Relaxed point defects in Hg2Cd2ZnTe5 (I-4m2)

Each is one defect in a periodic cell, named by the atoms that it adds and removes. Nearby atoms may have rearranged, and its site needn't be the most stable one. Unless it was free, the lattice is the bulk crystal's, which may come from another functional.

One interstitial Se atom (Cd16Hg16SeTe40Zn8), relaxed in r2SCAN+rVV10 with the lattice free:
81
Lattice="-9.0646 0.0288 0.0036 0.0288 -9.0622 0.0001 -0.0129 -0.0003 32.6753" pbc="T T T"
Zn -4.506 -4.493 0.001
Zn -0.006 -4.522 0.002
Te -4.478 -6.773 1.403
Te 0.012 -6.801 1.406
Te -4.473 -2.233 1.427
Te -0.035 -2.231 1.383
Cd -6.75 -6.844 3.042
Cd -6.8 -2.22 2.986
Cd -2.231 -6.832 3.112
Cd -2.221 -2.243 3.165
Te -6.923 -4.508 4.602
Te -6.841 -0.015 4.73
Te -2.393 -9.043 4.837
Te -2.2 -4.551 4.778
Hg -4.652 -4.235 6.119
Hg -0.065 -8.822 6.327
Hg -9.025 -4.422 6.537
Hg -4.732 -8.989 6.633
Te -4.727 -6.539 7.984
Te -4.286 -2.276 8.076
Te -8.894 -2.109 8.072
Te -8.746 -6.705 8.156
Hg -2.217 -6.992 9.089
Hg -6.567 -2.402 9.645
Hg -1.673 -2.713 10.071
Hg -6.468 -6.89 10.197
Te -3.012 -0.282 10.49
Te -2.172 -4.964 11.5
Te -6.747 -4.469 11.596
Te -6.791 -0.166 11.648
Se -2.269 -8.32 12.714
Cd -4.408 -4.518 13.197
Cd -9.051 -4.612 13.273
Cd -8.948 -0.006 13.443
Cd -4.704 -9.003 13.624
Te 0.001 -2.37 14.986
Te -4.541 -2.34 15.022
Te -9.004 -6.749 15.108
Te -4.619 -6.628 15.12
Zn -2.28 -6.764 16.429
Zn -6.816 -2.305 16.443
Zn -2.262 -2.269 16.425
Zn -6.813 -6.675 16.596
Te -2.254 -9.054 17.824
Te -6.807 0.005 17.841
Te -2.264 -4.512 17.884
Te -6.824 -4.447 18.013
Cd 0.015 -9.06 19.503
Cd -4.543 -0.002 19.517
Cd -4.498 -4.494 19.593
Cd -0.058 -4.499 19.628
Te -4.531 -6.799 21.198
Te 0.006 -6.814 21.208
Te -4.511 -2.224 21.24
Te -0.047 -2.212 21.242
Hg -6.789 -6.774 22.893
Hg -2.267 -6.811 22.866
Hg -6.81 -2.234 22.857
Hg -2.279 -2.213 22.974
Te -6.809 -4.495 24.541
Te -2.262 -9.014 24.618
Te -2.264 -4.537 24.551
Te -6.81 0.021 24.56
Hg -9.026 -9.014 26.246
Hg -4.539 -4.503 26.199
Hg -0.001 -4.526 26.225
Hg -4.549 -9.033 26.269
Te -9.041 -6.749 27.925
Te -4.544 -6.749 27.913
Te -4.547 -2.257 27.91
Te -9.065 -2.231 27.909
Cd -2.265 -6.77 29.547
Cd -6.786 -6.754 29.605
Cd -2.271 -2.257 29.557
Cd -6.806 -2.243 29.581
Te -2.259 -9.041 31.211
Te -2.268 -4.517 31.239
Te -6.777 -9.036 31.257
Te -6.801 -4.491 31.283
Zn -0.004 -9.039 32.631
Zn -4.499 -9.041 32.663
